Relaxed structures: Pbcn W2C(010) on P-31m CaSb2O6(11-20)

2 cells of W2C(010) on 1 of CaSb2O6(11-20), with [001] along [0001]; the film is strained by −3.3% and −3.9% in the plane and +3.7% along its normal. The learned potential PET-MAD placed the film on the substrate, for up to three pairs of terminations. DFT then relaxed up to 6 Å on each side of the interface, with the rest of the substrate held and the rest of the film rigid, and the same atoms of each slab alone.

The interface (16 C, 7 Ca, 42 O, 14 Sb and 32 W atoms), relaxed in r2SCAN+rVV10:
111
Lattice="4.9894 0 0 0 9.0983 0 0 0 44.8" pbc="T T F"
O 1.405 1.649 7.032
O 1.406 7.446 7.029
O 1.211 4.548 7.262
Sb 2.191 3.011 8.018
Sb 2.193 6.086 8.016
Ca 0.143 9.097 7.992
O 3.436 4.547 8.477
O 3.523 1.754 8.938
O 3.524 7.341 8.938
O 1.326 2.902 9.78
O 1.325 6.196 9.778
O 1.399 0 9.957
Sb 2.5 1.523 10.636
Ca 4.902 4.549 10.641
Sb 2.499 7.574 10.635
O 3.602 9.097 11.308
O 3.588 2.873 11.615
O 3.586 6.223 11.614
O 1.403 1.674 12.308
O 1.403 7.425 12.308
O 1.403 4.549 12.58
Ca 0 0 13.274
Sb 2.495 3.033 13.274
Sb 2.495 6.065 13.274
O 3.586 4.549 13.968
O 3.586 1.674 14.24
O 3.586 7.425 14.24
O 1.403 2.876 14.934
O 1.403 6.223 14.934
O 1.403 0 15.207
Sb 2.495 1.516 15.901
Ca 0 4.549 15.901
Sb 2.495 7.582 15.901
O 3.586 0 16.595
O 3.586 2.876 16.867
O 3.586 6.223 16.867
O 1.403 1.674 17.561
O 1.403 7.425 17.561
O 1.403 4.549 17.833
Ca 0 0 18.527
Sb 2.495 3.033 18.527
Sb 2.495 6.065 18.527
O 3.586 4.549 19.221
O 3.598 1.709 19.53
O 3.616 7.391 19.508
O 1.396 2.905 20.183
O 1.41 6.203 20.197
O 1.442 9.087 20.387
Sb 2.5 7.573 21.135
Sb 2.461 1.535 21.157
Ca 4.921 4.527 21.224
O 3.551 0.005 21.841
O 3.479 2.825 22.297
O 3.517 6.263 22.257
O 1.255 1.6 22.697
O 1.35 7.521 22.746
O 1.431 4.581 23.113
Ca 4.951 9.096 23.608
Sb 2.248 2.916 23.936
Sb 2.278 6.19 23.877
O 4.739 7.065 24.877
O 3.942 4.161 24.985
O 4.193 1.577 25.165
W 4.912 3.076 26.448
C 1.634 8.765 26.445
C 1.525 4.2 26.519
W 3.249 5.147 26.572
W 4.97 7.668 26.584
W 3.32 0.671 26.671
C 4.086 6.436 28.044
C 4.172 1.959 28.082
W 2.438 7.592 28.133
W 0.823 0.747 28.193
W 2.47 3.098 28.161
W 0.775 5.294 28.187
W 3.311 0.739 29.643
C 1.642 1.913 29.698
W 4.96 3.076 29.675
W 3.278 5.268 29.66
C 1.619 6.453 29.701
W 4.929 7.604 29.683
W 0.798 0.786 31.254
W 2.464 3.013 31.27
C 4.12 4.183 31.28
W 0.789 5.346 31.277
W 2.456 7.575 31.256
C 4.117 8.737 31.269
W 3.303 0.801 32.825
W 4.946 3.011 32.83
C 1.63 4.18 32.795
W 3.303 5.35 32.825
W 4.946 7.56 32.83
C 1.63 8.729 32.795
W 0.808 0.742 34.383
C 4.123 1.904 34.412
W 2.45 3.067 34.387
W 0.808 5.291 34.383
C 4.123 6.454 34.412
W 2.45 7.616 34.387
C 1.628 1.903 35.949
C 1.628 6.452 35.949
W 3.303 0.729 35.959
W 4.947 3.08 35.956
W 3.303 5.278 35.959
W 4.947 7.629 35.956
W 0.79 0.637 37.386
W 2.467 3.173 37.387
W 0.79 5.186 37.386
W 2.467 7.722 37.387
C 4.121 4.18 37.716
C 4.121 8.729 37.716

The strained slab of Pbcn W2C(010) alone (16 C and 32 W atoms), relaxed in r2SCAN+rVV10:
48
Lattice="4.9894 0 0 0 9.0983 0 0 0 25.6" pbc="T T F"
C 1.641 4.163 7.096
C 1.641 8.713 7.096
W 3.309 0.605 7.437
W 4.961 3.174 7.437
W 3.309 5.154 7.437
W 4.961 7.723 7.437
W 0.806 0.703 8.907
C 4.135 1.889 8.86
W 2.475 3.075 8.908
W 0.806 5.253 8.907
C 4.135 6.438 8.86
W 2.475 7.624 8.908
W 3.309 0.721 10.428
C 1.64 1.889 10.437
W 4.962 3.058 10.427
W 3.309 5.27 10.428
C 1.64 6.439 10.437
W 4.962 7.607 10.427
W 0.811 0.783 12.027
W 2.469 2.996 12.028
C 4.136 4.163 12.037
W 0.811 5.332 12.027
W 2.469 7.545 12.028
C 4.136 8.712 12.037
W 3.313 0.785 13.586
W 4.956 2.995 13.592
C 1.641 4.164 13.556
W 3.313 5.334 13.586
W 4.956 7.544 13.592
C 1.641 8.713 13.556
W 0.819 0.726 15.145
W 2.461 3.051 15.148
W 0.819 5.275 15.145
W 2.461 7.6 15.148
C 4.133 1.889 15.173
C 4.133 6.438 15.173
W 3.313 0.713 16.72
C 1.639 1.887 16.71
W 4.958 3.064 16.717
W 3.313 5.262 16.72
C 1.639 6.436 16.71
W 4.958 7.613 16.717
W 0.801 0.621 18.148
W 2.478 3.157 18.148
W 0.801 5.17 18.148
W 2.478 7.706 18.148
C 4.132 4.164 18.477
C 4.132 8.713 18.477

The interface (16 C, 7 Ca, 42 O, 14 Sb and 32 W atoms), relaxed in r2SCAN+rVV10:
111
Lattice="4.9894 0 0 0 9.0983 0 0 0 44.8" pbc="T T F"
O 1.405 1.649 7.014
O 1.406 7.446 7.012
O 1.211 4.548 7.245
Sb 2.191 3.011 8
Sb 2.193 6.086 7.998
Ca 0.143 9.097 7.974
O 3.436 4.547 8.46
O 3.523 1.754 8.921
O 3.524 7.341 8.921
O 1.326 2.902 9.763
O 1.325 6.196 9.76
O 1.399 0 9.939
Sb 2.5 1.523 10.618
Ca 4.902 4.549 10.624
Sb 2.499 7.574 10.618
O 3.602 9.097 11.29
O 3.588 2.873 11.598
O 3.586 6.223 11.597
O 1.403 1.674 12.29
O 1.403 7.425 12.29
O 1.403 4.549 12.563
Ca 0 0 13.257
Sb 2.495 3.033 13.257
Sb 2.495 6.065 13.257
O 3.586 4.549 13.951
O 3.586 1.674 14.223
O 3.586 7.425 14.223
O 1.403 2.876 14.917
O 1.403 6.223 14.917
O 1.403 0 15.189
Sb 2.495 1.516 15.883
Ca 0 4.549 15.883
Sb 2.495 7.582 15.883
O 3.586 0 16.577
O 3.586 2.876 16.849
O 3.586 6.223 16.849
O 1.403 1.674 17.543
O 1.403 7.425 17.543
O 1.403 4.549 17.816
Ca 0 0 18.51
Sb 2.495 3.033 18.51
Sb 2.495 6.065 18.51
O 3.586 4.549 19.203
O 3.579 7.437 19.445
O 3.614 1.716 19.504
O 1.424 2.898 20.187
O 1.392 6.224 20.163
O 1.425 0.025 20.421
Sb 2.49 7.591 21.097
Sb 2.519 1.552 21.16
Ca 4.981 4.517 21.183
O 3.598 9.094 21.766
O 3.62 6.271 22.061
O 3.57 2.793 22.321
O 1.374 1.565 22.753
O 1.443 7.472 22.806
O 1.5 4.554 23.029
Ca 4.97 0.023 23.528
Sb 2.514 6.08 23.761
Sb 2.324 2.857 23.988
O 3.894 1.364 25.077
O 4.136 3.883 25.27
O 4.158 7.923 25.273
C 1.49 1.208 26.493
C 1.524 5.802 26.525
W 3.133 0.113 26.6
W 4.91 2.438 26.552
W 3.135 4.623 26.768
W 4.963 7.041 26.753
C 4.019 1.267 28.016
W 2.342 2.478 28.088
C 4.037 5.823 28.122
W 0.736 0.088 28.162
W 0.723 4.65 28.195
W 2.368 7 28.157
W 3.232 0.164 29.668
W 4.843 2.366 29.678
C 1.552 3.509 29.738
W 3.22 4.71 29.743
W 4.853 6.916 29.748
C 1.548 8.089 29.75
C 4.042 3.521 31.243
C 4.033 8.104 31.245
W 0.72 0.167 31.266
W 2.358 2.377 31.289
W 0.721 4.692 31.288
W 2.361 6.934 31.3
W 3.217 0.095 32.844
W 3.217 4.644 32.844
C 1.54 1.264 32.869
W 4.854 2.434 32.852
C 1.54 5.813 32.869
W 4.854 6.983 32.852
W 0.734 0.094 34.403
C 4.034 1.261 34.39
W 2.347 2.431 34.405
W 0.734 4.643 34.403
C 4.034 5.811 34.39
W 2.347 6.98 34.405
W 3.201 0.187 36.011
W 4.873 2.338 36.009
C 1.541 3.54 36.048
W 3.201 4.736 36.011
W 4.873 6.887 36.009
C 1.541 8.089 36.048
W 0.593 0.23 37.348
W 2.495 2.298 37.343
W 0.593 4.779 37.348
W 2.495 6.847 37.343
C 4.032 3.545 37.737
C 4.032 8.094 37.737

The strained slab of Pbcn W2C(010) alone (16 C and 32 W atoms), relaxed in r2SCAN+rVV10:
48
Lattice="4.9894 0 0 0 9.0983 0 0 0 25.6" pbc="T T F"
C 1.606 1.261 7.15
C 1.606 5.81 7.15
W 3.155 0.044 7.528
W 0.057 2.479 7.529
W 3.155 4.593 7.528
W 0.057 7.028 7.529
C 4.1 1.261 8.831
C 4.1 5.81 8.831
W 0.775 0.067 8.851
W 2.436 2.457 8.851
W 0.775 4.616 8.851
W 2.436 7.006 8.851
W 3.292 0.167 10.472
W 4.909 2.357 10.471
C 1.606 3.536 10.46
W 3.292 4.716 10.472
W 4.909 6.906 10.471
C 1.606 8.085 10.46
W 0.792 0.151 12.031
W 2.419 2.372 12.031
C 4.101 3.535 11.991
W 0.792 4.7 12.031
W 2.419 6.922 12.031
C 4.101 8.084 11.991
W 3.282 0.093 13.586
C 1.605 1.262 13.611
W 4.919 2.433 13.594
W 3.282 4.642 13.586
C 1.605 5.811 13.611
W 4.919 6.982 13.594
W 0.799 0.092 15.145
C 4.099 1.26 15.132
W 2.412 2.429 15.147
W 0.799 4.641 15.145
C 4.099 5.809 15.132
W 2.412 6.979 15.147
W 3.266 0.185 16.752
W 4.938 2.336 16.751
C 1.606 3.538 16.79
W 3.266 4.734 16.752
W 4.938 6.885 16.751
C 1.606 8.087 16.79
W 0.658 0.228 18.09
W 2.56 2.297 18.085
W 0.658 4.777 18.09
W 2.56 6.846 18.085
C 4.097 3.543 18.479
C 4.097 8.092 18.479
